Relaxed surfaces of Mn2Fe7Si3 (P-1)

Miller indices refer to the conventional cell with roughly a = 6.4 Å, b = 6.4 Å, c = 7.9 Å, alpha = 90.0°, beta = 90.0°, gamma = 120.0°. A slab's termination, or an adsorbate's site, needn't be the most stable one. Unless it was free, the lattice is the bulk crystal's, which may come from another functional.

A (010) slab with N added as an adsorbate (28 Fe, 8 Mn, 1 N and 12 Si atoms, net moment 79.4 μB), relaxed in RPBE with the first 32 atoms held:
49
Lattice="6.4021 0 0 -0.0357 7.8706 0 0 0 24.529" pbc="T T F"
Fe 5.242 5.635 6.047
Fe 1.053 1.709 6.065
Fe 4.885 0.782 6.299
Fe 1.419 4.703 6.285
Si 3.292 2.652 6.474
Si 3.002 6.579 6.477
Fe 5.729 3.139 6.902
Fe 0.558 7.09 6.865
Fe 2.324 0.584 7.818
Fe 4.001 4.514 7.815
Fe 1.595 3.286 8.167
Fe 4.693 7.216 8.167
Si 6.376 1.246 8.304
Si 6.345 5.213 8.267
Fe 3.964 1.914 8.76
Fe 2.356 5.824 8.754
Mn 5.596 3.287 9.649
Fe 0.734 7.173 9.64
Mn 1.547 1.943 10.105
Si 3.145 3.894 10.1
Mn 4.743 5.844 10.095
Si 3.127 7.829 10.1
Fe 5.555 0.615 10.559
Mn 0.694 4.5 10.551
Fe 3.944 1.919 11.496
Fe 2.306 5.831 11.47
Fe 1.559 0.601 11.968
Si 6.34 2.543 11.988
Fe 4.73 4.528 11.963
Si 6.312 6.515 11.957
Fe 2.33 3.218 12.442
Fe 3.911 7.15 12.41
Fe 5.553 0.606 13.332
Fe 0.722 4.597 13.291
Si 3.156 1.285 13.753
Fe 4.775 3.166 13.829
Si 3.149 5.208 13.853
Fe 1.516 7.141 13.878
Fe 0.785 1.924 14.22
Fe 5.479 5.871 14.3
Mn 2.407 3.313 15.157
Fe 3.761 7.289 15.17
Si 0.041 3.804 15.513
Si 6.275 7.779 15.575
Mn 4.723 1.822 15.853
Mn 1.537 5.779 15.91
Fe 2.156 0.993 16.08
Mn 4.218 4.52 16.22
N 3.299 2.701 16.62

A (010) slab with N added as an adsorbate (28 Fe, 8 Mn, 1 N and 12 Si atoms, net moment 74 μB), relaxed in RPBE with the first 32 atoms held:
49
Lattice="6.4021 0 0 -0.0357 7.8706 0 0 0 24.529" pbc="T T F"
Fe 5.242 5.635 6.047
Fe 1.053 1.709 6.065
Fe 4.885 0.782 6.299
Fe 1.419 4.703 6.285
Si 3.292 2.652 6.474
Si 3.002 6.579 6.477
Fe 5.729 3.139 6.902
Fe 0.558 7.09 6.865
Fe 2.324 0.584 7.818
Fe 4.001 4.514 7.815
Fe 1.595 3.286 8.167
Fe 4.693 7.216 8.167
Si 6.376 1.246 8.304
Si 6.345 5.213 8.267
Fe 3.964 1.914 8.76
Fe 2.356 5.824 8.754
Mn 5.596 3.287 9.649
Fe 0.734 7.173 9.64
Mn 1.547 1.943 10.105
Si 3.145 3.894 10.1
Mn 4.743 5.844 10.095
Si 3.127 7.829 10.1
Fe 5.555 0.615 10.559
Mn 0.694 4.5 10.551
Fe 3.944 1.919 11.496
Fe 2.306 5.831 11.47
Fe 1.559 0.601 11.968
Si 6.34 2.543 11.988
Fe 4.73 4.528 11.963
Si 6.312 6.515 11.957
Fe 2.33 3.218 12.442
Fe 3.911 7.15 12.41
Fe 5.558 0.657 13.326
Fe 0.687 4.536 13.304
Si 3.108 5.218 13.749
Si 3.139 1.255 13.779
Fe 1.471 7.089 13.832
Fe 4.728 3.21 13.887
Fe 5.463 5.876 14.196
Fe 0.791 1.916 14.346
Fe 3.847 7.312 15.114
Mn 2.495 3.298 15.275
Si 6.22 7.708 15.538
Si 6.323 3.873 15.573
Mn 1.55 5.753 15.839
Mn 4.737 1.842 15.89
Fe 2.075 0.529 16.093
Mn 4.147 5.033 16.228
N 2.937 6.661 16.611

A (010) slab (28 Fe, 8 Mn and 12 Si atoms, net moment 76.2 μB), relaxed in RPBE with the first 32 atoms held:
48
Lattice="6.4021 0 0 -0.0357 7.8706 0 0 0 24.529" pbc="T T F"
Fe 5.242 5.635 6.047
Fe 1.053 1.709 6.065
Fe 4.885 0.782 6.299
Fe 1.419 4.703 6.285
Si 3.292 2.652 6.474
Si 3.002 6.579 6.477
Fe 5.729 3.139 6.902
Fe 0.558 7.09 6.865
Fe 2.324 0.584 7.818
Fe 4.001 4.514 7.815
Fe 1.595 3.286 8.167
Fe 4.693 7.216 8.167
Si 6.376 1.246 8.304
Si 6.345 5.213 8.267
Fe 3.964 1.914 8.76
Fe 2.356 5.824 8.754
Mn 5.596 3.287 9.649
Fe 0.734 7.173 9.64
Mn 1.547 1.943 10.105
Si 3.145 3.894 10.1
Mn 4.743 5.844 10.095
Si 3.127 7.829 10.1
Fe 5.555 0.615 10.559
Mn 0.694 4.5 10.551
Fe 3.944 1.919 11.496
Fe 2.306 5.831 11.47
Fe 1.559 0.601 11.968
Si 6.34 2.543 11.988
Fe 4.73 4.528 11.963
Si 6.312 6.515 11.957
Fe 2.33 3.218 12.442
Fe 3.911 7.15 12.41
Fe 5.544 0.645 13.336
Fe 0.707 4.562 13.302
Si 3.154 1.255 13.756
Si 3.116 5.246 13.775
Fe 4.752 3.196 13.884
Fe 1.45 7.121 13.871
Fe 0.796 1.94 14.242
Fe 5.461 5.887 14.198
Fe 3.719 7.266 15.143
Mn 2.518 3.319 15.22
Si 0.015 3.791 15.559
Si 6.149 7.685 15.6
Mn 4.677 1.801 15.906
Mn 1.562 5.738 15.92
Fe 2.008 0.777 15.974
Mn 4.281 4.855 16.143
